Relaxed structures from a DFT study of Hf(OMe)4 adsorbed on Ru(0001), with a quarter layer of O in hcp hollows (2×2)

They can include metastable forms and reference structures, such as a clean host or a free molecule. Learned potentials proposed many of the starting structures, and made any amorphous part.

A slab (C4H12HfO8Ru64), relaxed in r2SCAN+rVV10 with the first 32 atoms held:
89
Lattice="10.788 0 0 -5.394 9.3427 0 0 0 31" pbc="T T F"
Ru 0 1.557 5
Ru 2.697 1.557 5
Ru 5.394 1.557 5
Ru 8.091 1.557 5
Ru -1.349 3.893 5
Ru 1.349 3.893 5
Ru 4.045 3.893 5
Ru 6.743 3.893 5
Ru -2.697 6.229 5
Ru 0 6.229 5
Ru 2.697 6.229 5
Ru 5.394 6.229 5
Ru -4.045 8.564 5
Ru -1.349 8.564 5
Ru 1.349 8.564 5
Ru 4.045 8.564 5
Ru 1.349 0.779 7.126
Ru 4.045 0.779 7.126
Ru 6.743 0.779 7.126
Ru 9.44 0.779 7.126
Ru 0 3.114 7.126
Ru 2.697 3.114 7.126
Ru 5.394 3.114 7.126
Ru 8.091 3.114 7.126
Ru -1.349 5.45 7.126
Ru 1.349 5.45 7.126
Ru 4.045 5.45 7.126
Ru 6.743 5.45 7.126
Ru -2.697 7.786 7.126
Ru 0 7.786 7.126
Ru 2.697 7.786 7.126
Ru 5.394 7.786 7.126
Ru 2.68 1.549 9.239
Ru 0.003 1.553 9.215
Ru 5.422 1.566 9.182
Ru -2.692 6.223 9.214
Ru 2.703 6.225 9.223
Ru -1.363 8.549 9.236
Ru 8.099 1.531 9.273
Ru -1.323 3.905 9.281
Ru 1.339 3.904 9.289
Ru 4.062 3.904 9.277
Ru 6.723 3.909 9.269
Ru 0.007 6.211 9.292
Ru 5.398 6.197 9.281
Ru -4.027 8.571 9.275
Ru 1.369 8.566 9.276
Ru 4.018 8.577 9.277
Ru 4.011 0.756 11.2
Ru 1.429 0.72 11.347
Ru 2.725 3.069 11.346
Ru 8.088 3.112 11.274
Ru -0.024 7.831 11.346
Ru 5.387 7.781 11.28
Ru -2.709 7.874 11.345
Ru 6.827 0.739 11.359
Ru 9.359 0.738 11.367
Ru -0.005 3.202 11.36
Ru 5.403 3.198 11.354
Ru -1.264 5.393 11.365
Ru 1.278 5.408 11.372
Ru 4.133 5.405 11.369
Ru 6.667 5.402 11.366
Ru 2.701 7.876 11.367
O 0.012 1.546 12.487
O -2.693 6.233 12.486
O 2.708 6.229 12.502
O 5.364 1.535 12.573
O 2.921 2.527 13.43
O -0.389 8.275 13.431
Hf 3.901 0.694 13.988
H 1.14 3.112 14.326
H 2.435 4.342 14.302
H -0.765 6.439 14.328
H 0.946 6.953 14.303
C 2.218 3.277 14.421
C -0.087 7.293 14.422
H -4.162 7.466 14.422
H -5.053 9.009 14.426
O -3.024 9.151 14.721
H 6.704 2.163 14.888
C -4.226 8.457 14.887
H 2.54 2.958 15.418
H -0.203 7.732 15.419
O 4.92 1.302 15.503
C 6.091 2.026 15.788
H -4.443 8.329 15.953
H 5.835 3.012 16.186
H 6.685 1.495 16.537

A slab (C4H12HfO8Ru64), relaxed in r2SCAN+rVV10 with the first 32 atoms held:
89
Lattice="10.788 0 0 -5.394 9.3427 0 0 0 31" pbc="T T F"
Ru 0 1.557 5
Ru 2.697 1.557 5
Ru 5.394 1.557 5
Ru 8.091 1.557 5
Ru -1.349 3.893 5
Ru 1.349 3.893 5
Ru 4.045 3.893 5
Ru 6.743 3.893 5
Ru -2.697 6.229 5
Ru 0 6.229 5
Ru 2.697 6.229 5
Ru 5.394 6.229 5
Ru -4.045 8.564 5
Ru -1.349 8.564 5
Ru 1.349 8.564 5
Ru 4.045 8.564 5
Ru 1.349 0.779 7.126
Ru 4.045 0.779 7.126
Ru 6.743 0.779 7.126
Ru 9.44 0.779 7.126
Ru 0 3.114 7.126
Ru 2.697 3.114 7.126
Ru 5.394 3.114 7.126
Ru 8.091 3.114 7.126
Ru -1.349 5.45 7.126
Ru 1.349 5.45 7.126
Ru 4.045 5.45 7.126
Ru 6.743 5.45 7.126
Ru -2.697 7.786 7.126
Ru 0 7.786 7.126
Ru 2.697 7.786 7.126
Ru 5.394 7.786 7.126
Ru 2.68 1.549 9.239
Ru 0.004 1.553 9.215
Ru 5.422 1.566 9.182
Ru -2.692 6.223 9.214
Ru 2.703 6.225 9.223
Ru -1.363 8.549 9.236
Ru 8.099 1.531 9.273
Ru -1.323 3.904 9.281
Ru 1.339 3.904 9.29
Ru 4.062 3.903 9.277
Ru 6.723 3.909 9.269
Ru 0.007 6.211 9.292
Ru 5.398 6.197 9.281
Ru -4.026 8.571 9.275
Ru 1.37 8.566 9.276
Ru 4.018 8.577 9.277
Ru 4.011 0.756 11.2
Ru 1.429 0.72 11.347
Ru 2.726 3.069 11.347
Ru 8.088 3.112 11.274
Ru -0.024 7.831 11.345
Ru 5.387 7.781 11.28
Ru -2.709 7.874 11.345
Ru 6.827 0.739 11.359
Ru 9.359 0.738 11.367
Ru -0.005 3.202 11.361
Ru 5.403 3.198 11.354
Ru -1.264 5.393 11.365
Ru 1.278 5.408 11.372
Ru 4.133 5.405 11.369
Ru 6.667 5.402 11.366
Ru 2.701 7.876 11.367
O 0.012 1.546 12.487
O -2.693 6.232 12.486
O 2.708 6.229 12.502
O 5.364 1.534 12.573
O 2.927 2.53 13.433
O -0.393 8.272 13.429
Hf 3.901 0.694 13.988
H 1.144 3.113 14.327
H 2.438 4.344 14.305
H -0.764 6.435 14.325
H 0.945 6.953 14.302
C 2.222 3.279 14.423
C -0.088 7.291 14.42
H -4.172 7.477 14.41
H -5.058 9.023 14.432
O -3.027 9.155 14.718
H 6.665 2.232 14.877
C -4.23 8.463 14.884
H 2.544 2.96 15.421
H -0.207 7.729 15.417
O 4.939 1.269 15.504
C 6.155 1.911 15.794
H -4.442 8.327 15.949
H 6.816 1.231 16.34
H 5.974 2.791 16.418

A slab (C4H12HfO8Ru64), relaxed in r2SCAN+rVV10 with the first 32 atoms held:
89
Lattice="10.788 0 0 -5.394 9.3427 0 0 0 31" pbc="T T F"
Ru 0 1.557 5
Ru 2.697 1.557 5
Ru 5.394 1.557 5
Ru 8.091 1.557 5
Ru -1.349 3.893 5
Ru 1.349 3.893 5
Ru 4.045 3.893 5
Ru 6.743 3.893 5
Ru -2.697 6.229 5
Ru 0 6.229 5
Ru 2.697 6.229 5
Ru 5.394 6.229 5
Ru -4.045 8.564 5
Ru -1.349 8.564 5
Ru 1.349 8.564 5
Ru 4.045 8.564 5
Ru 1.349 0.779 7.126
Ru 4.045 0.779 7.126
Ru 6.743 0.779 7.126
Ru 9.44 0.779 7.126
Ru 0 3.114 7.126
Ru 2.697 3.114 7.126
Ru 5.394 3.114 7.126
Ru 8.091 3.114 7.126
Ru -1.349 5.45 7.126
Ru 1.349 5.45 7.126
Ru 4.045 5.45 7.126
Ru 6.743 5.45 7.126
Ru -2.697 7.786 7.126
Ru 0 7.786 7.126
Ru 2.697 7.786 7.126
Ru 5.394 7.786 7.126
Ru 2.68 1.549 9.239
Ru 0.003 1.553 9.215
Ru 5.422 1.566 9.182
Ru -2.692 6.223 9.214
Ru 2.703 6.225 9.223
Ru -1.363 8.549 9.236
Ru 8.099 1.531 9.273
Ru -1.323 3.905 9.281
Ru 1.339 3.904 9.29
Ru 4.062 3.903 9.277
Ru 6.723 3.909 9.269
Ru 0.007 6.211 9.292
Ru 5.398 6.197 9.281
Ru -4.027 8.571 9.275
Ru 1.369 8.566 9.276
Ru 4.018 8.577 9.277
Ru 4.011 0.756 11.2
Ru 1.429 0.72 11.347
Ru 2.725 3.069 11.347
Ru 8.088 3.112 11.274
Ru -0.024 7.831 11.346
Ru 5.387 7.781 11.28
Ru -2.709 7.874 11.345
Ru 6.827 0.739 11.359
Ru 9.359 0.738 11.367
Ru -0.005 3.202 11.36
Ru 5.403 3.198 11.354
Ru -1.264 5.393 11.365
Ru 1.278 5.408 11.372
Ru 4.133 5.405 11.369
Ru 6.667 5.402 11.366
Ru 2.701 7.876 11.367
O 0.012 1.546 12.487
O -2.693 6.232 12.486
O 2.708 6.229 12.503
O 5.364 1.534 12.573
O 2.924 2.529 13.432
O -0.391 8.273 13.43
Hf 3.901 0.694 13.987
H 1.141 3.11 14.326
H 2.434 4.343 14.304
H -0.761 6.436 14.325
H 0.948 6.956 14.303
C 2.219 3.277 14.422
C -0.086 7.292 14.421
H -4.16 7.463 14.417
H -5.055 9.005 14.419
O -3.027 9.151 14.716
H 6.652 2.252 14.886
C -4.227 8.454 14.882
H 2.541 2.958 15.419
H -0.206 7.73 15.418
O 4.926 1.283 15.505
C 6.12 1.966 15.801
H -4.444 8.327 15.947
H 6.776 1.328 16.401
H 5.9 2.871 16.374

A slab (C4H12HfO8Ru64), relaxed in r2SCAN+rVV10 with the first 32 atoms held:
89
Lattice="10.788 0 0 -5.394 9.3427 0 0 0 31" pbc="T T F"
Ru 0 1.557 5
Ru 2.697 1.557 5
Ru 5.394 1.557 5
Ru 8.091 1.557 5
Ru -1.349 3.893 5
Ru 1.349 3.893 5
Ru 4.045 3.893 5
Ru 6.743 3.893 5
Ru -2.697 6.229 5
Ru 0 6.229 5
Ru 2.697 6.229 5
Ru 5.394 6.229 5
Ru -4.045 8.564 5
Ru -1.349 8.564 5
Ru 1.349 8.564 5
Ru 4.045 8.564 5
Ru 1.349 0.779 7.126
Ru 4.045 0.779 7.126
Ru 6.743 0.779 7.126
Ru 9.44 0.779 7.126
Ru 0 3.114 7.126
Ru 2.697 3.114 7.126
Ru 5.394 3.114 7.126
Ru 8.091 3.114 7.126
Ru -1.349 5.45 7.126
Ru 1.349 5.45 7.126
Ru 4.045 5.45 7.126
Ru 6.743 5.45 7.126
Ru -2.697 7.786 7.126
Ru 0 7.786 7.126
Ru 2.697 7.786 7.126
Ru 5.394 7.786 7.126
Ru 5.399 1.542 9.221
Ru 0.015 1.565 9.222
Ru -2.686 6.228 9.221
Ru 2.7 6.224 9.214
Ru 4.022 8.548 9.21
Ru -4.016 8.562 9.248
Ru 2.712 1.541 9.256
Ru 8.075 1.559 9.253
Ru -1.341 3.895 9.276
Ru 1.34 3.903 9.256
Ru 4.061 3.902 9.287
Ru 6.745 3.897 9.292
Ru 0.001 6.2 9.264
Ru 5.395 6.209 9.293
Ru -1.376 8.584 9.275
Ru 1.371 8.581 9.267
Ru 9.466 0.71 11.236
Ru 1.351 0.733 11.334
Ru 2.678 3.092 11.274
Ru 0.03 3.156 11.338
Ru -1.262 5.424 11.343
Ru 1.294 5.434 11.33
Ru -0.003 7.792 11.269
Ru 2.672 7.84 11.334
Ru 5.385 7.859 11.283
Ru 3.954 0.725 11.362
Ru 6.833 0.709 11.351
Ru 8.118 3.093 11.36
Ru 5.387 3.2 11.36
Ru 4.13 5.396 11.378
Ru 6.668 5.408 11.37
Ru -2.677 7.851 11.363
O 5.4 1.537 12.474
O -2.679 6.21 12.501
O 2.71 6.222 12.509
O 10.679 0.162 12.839
O 0.179 2.966 13.408
O 8.23 2.993 13.488
H 1.293 4.643 13.912
Hf 9.54 1.451 14.029
C 0.389 4.11 14.226
H 7.053 4.539 14.194
H -0.465 4.798 14.161
H 6.297 2.919 14.258
C 7.23 3.476 14.381
H 1.731 7.8 14.432
O 8.116 0.252 14.526
H 0.696 9.247 14.474
C 1.622 8.804 14.86
H 0.508 3.775 15.259
H 7.585 3.356 15.411
O -0.539 1.679 15.818
H 1.534 8.708 15.947
H 9.211 0.467 17.137
C 10.065 1.155 17.106
H 0.171 0.611 17.425
H -0.904 1.965 17.819

A slab (C4H12HfO8Ru64), relaxed in rev-vdW-DF2 with the first 32 atoms held:
89
Lattice="10.8452 0 0 -5.4226 9.3922 0 0 0 31.1643" pbc="T T F"
Ru 0 1.565 5.027
Ru 2.711 1.565 5.027
Ru 5.423 1.565 5.027
Ru 8.134 1.565 5.027
Ru -1.356 3.914 5.027
Ru 1.356 3.914 5.027
Ru 4.066 3.914 5.027
Ru 6.779 3.914 5.027
Ru -2.711 6.262 5.027
Ru 0 6.262 5.027
Ru 2.711 6.262 5.027
Ru 5.423 6.262 5.027
Ru -4.066 8.609 5.027
Ru -1.356 8.609 5.027
Ru 1.356 8.609 5.027
Ru 4.066 8.609 5.027
Ru 1.356 0.783 7.164
Ru 4.066 0.783 7.164
Ru 6.779 0.783 7.164
Ru 9.49 0.783 7.164
Ru 0 3.131 7.164
Ru 2.711 3.131 7.164
Ru 5.423 3.131 7.164
Ru 8.134 3.131 7.164
Ru -1.356 5.479 7.164
Ru 1.356 5.479 7.164
Ru 4.066 5.479 7.164
Ru 6.779 5.479 7.164
Ru -2.711 7.827 7.164
Ru 0 7.827 7.164
Ru 2.711 7.827 7.164
Ru 5.423 7.827 7.164
Ru 5.451 1.575 9.232
Ru 8.141 1.541 9.318
Ru 0.003 1.562 9.266
Ru 2.693 1.559 9.289
Ru -1.331 3.925 9.327
Ru 1.348 3.923 9.338
Ru 4.081 3.923 9.325
Ru 6.761 3.929 9.314
Ru 0.006 6.247 9.34
Ru 5.425 6.231 9.326
Ru -2.706 6.256 9.264
Ru 2.717 6.258 9.273
Ru -4.049 8.617 9.321
Ru -1.369 8.594 9.286
Ru 1.374 8.611 9.324
Ru 4.04 8.622 9.322
Ru 4.035 0.763 11.262
Ru 8.131 3.128 11.334
Ru 5.415 7.822 11.338
Ru 1.432 0.723 11.408
Ru 6.862 0.746 11.416
Ru 9.413 0.744 11.425
Ru 2.74 3.085 11.414
Ru -0.007 3.216 11.42
Ru 5.433 3.211 11.41
Ru -1.275 5.423 11.424
Ru 1.286 5.438 11.429
Ru 4.154 5.436 11.428
Ru 6.705 5.434 11.424
Ru -2.727 7.912 11.405
Ru -0.025 7.873 11.413
Ru 2.716 7.915 11.426
O 5.399 1.547 12.635
O 0.011 1.556 12.557
O -2.707 6.264 12.556
O 2.721 6.261 12.57
O 2.945 2.55 13.507
O -0.386 8.317 13.505
Hf 3.923 0.698 14.061
H 1.177 3.213 14.403
H 2.541 4.388 14.402
H -0.729 6.468 14.415
H 0.985 7.016 14.385
C 2.27 3.326 14.507
C -0.061 7.341 14.505
H -4.181 7.52 14.619
H -5.071 9.078 14.638
O -3.02 9.214 14.841
H 6.586 2.471 14.957
C -4.22 8.525 15.075
H 2.572 2.976 15.509
H -0.185 7.787 15.506
O 4.975 1.296 15.571
C 6.18 1.974 15.857
H 6.935 1.261 16.232
H -4.389 8.415 16.159
H 6.007 2.736 16.634

A slab (C4H12HfO8Ru64), relaxed in vdW-DF2 with the first 32 atoms held:
89
Lattice="11.1785 0 0 -5.5893 9.6809 0 0 0 32.1222" pbc="T T F"
Ru 0 1.613 5.181
Ru 2.795 1.613 5.181
Ru 5.589 1.613 5.181
Ru 8.384 1.613 5.181
Ru -1.398 4.034 5.181
Ru 1.398 4.034 5.181
Ru 4.191 4.034 5.181
Ru 6.987 4.034 5.181
Ru -2.795 6.455 5.181
Ru 0 6.455 5.181
Ru 2.795 6.455 5.181
Ru 5.589 6.455 5.181
Ru -4.191 8.874 5.181
Ru -1.398 8.874 5.181
Ru 1.398 8.874 5.181
Ru 4.191 8.874 5.181
Ru 1.398 0.807 7.384
Ru 4.191 0.807 7.384
Ru 6.987 0.807 7.384
Ru 9.782 0.807 7.384
Ru 0 3.227 7.384
Ru 2.795 3.227 7.384
Ru 5.589 3.227 7.384
Ru 8.384 3.227 7.384
Ru -1.398 5.647 7.384
Ru 1.398 5.647 7.384
Ru 4.191 5.647 7.384
Ru 6.987 5.647 7.384
Ru -2.795 8.068 7.384
Ru 0 8.068 7.384
Ru 2.795 8.068 7.384
Ru 5.589 8.068 7.384
Ru 0.002 1.612 9.54
Ru 5.615 1.622 9.514
Ru -2.789 6.447 9.539
Ru 2.799 6.45 9.549
Ru 2.772 1.607 9.575
Ru 8.39 1.585 9.607
Ru -1.366 4.05 9.618
Ru 1.39 4.045 9.633
Ru 4.208 4.046 9.616
Ru 6.964 4.051 9.602
Ru 0.007 6.44 9.637
Ru 5.592 6.418 9.614
Ru -4.171 8.883 9.606
Ru -1.413 8.856 9.572
Ru 1.419 8.876 9.615
Ru 4.16 8.89 9.609
Ru 4.133 0.77 11.605
Ru 8.381 3.225 11.674
Ru 5.583 8.063 11.675
Ru 1.486 0.738 11.756
Ru 7.097 0.76 11.77
Ru 9.692 0.761 11.781
Ru 2.835 3.177 11.766
Ru -0.005 3.327 11.776
Ru 5.605 3.335 11.764
Ru -1.301 5.585 11.781
Ru 1.314 5.598 11.786
Ru 4.296 5.598 11.785
Ru 6.901 5.594 11.78
Ru -0.024 8.127 11.765
Ru -2.811 8.168 11.753
Ru 2.803 8.173 11.783
O 0.016 1.599 12.9
O -2.792 6.463 12.899
O 2.803 6.452 12.912
O 5.567 1.595 12.981
O 3.134 2.634 13.961
O -0.341 8.658 13.959
Hf 4.221 0.824 14.56
H 2.49 4.436 14.811
H 0.898 7.2 14.809
H 1.305 3.098 14.885
H -0.854 6.841 14.882
C 2.363 3.362 14.964
C -0.097 7.626 14.962
H -4.039 7.919 15.198
H -4.938 9.458 15.206
H 7.125 2.299 15.387
O -2.882 9.626 15.422
C -4.097 8.915 15.65
H 2.725 3.099 15.963
H -0.144 8.071 15.961
O 5.323 1.461 16.052
C 6.545 2.169 16.308
H 6.317 3.154 16.725
H -4.266 8.811 16.725
H 7.144 1.609 17.03
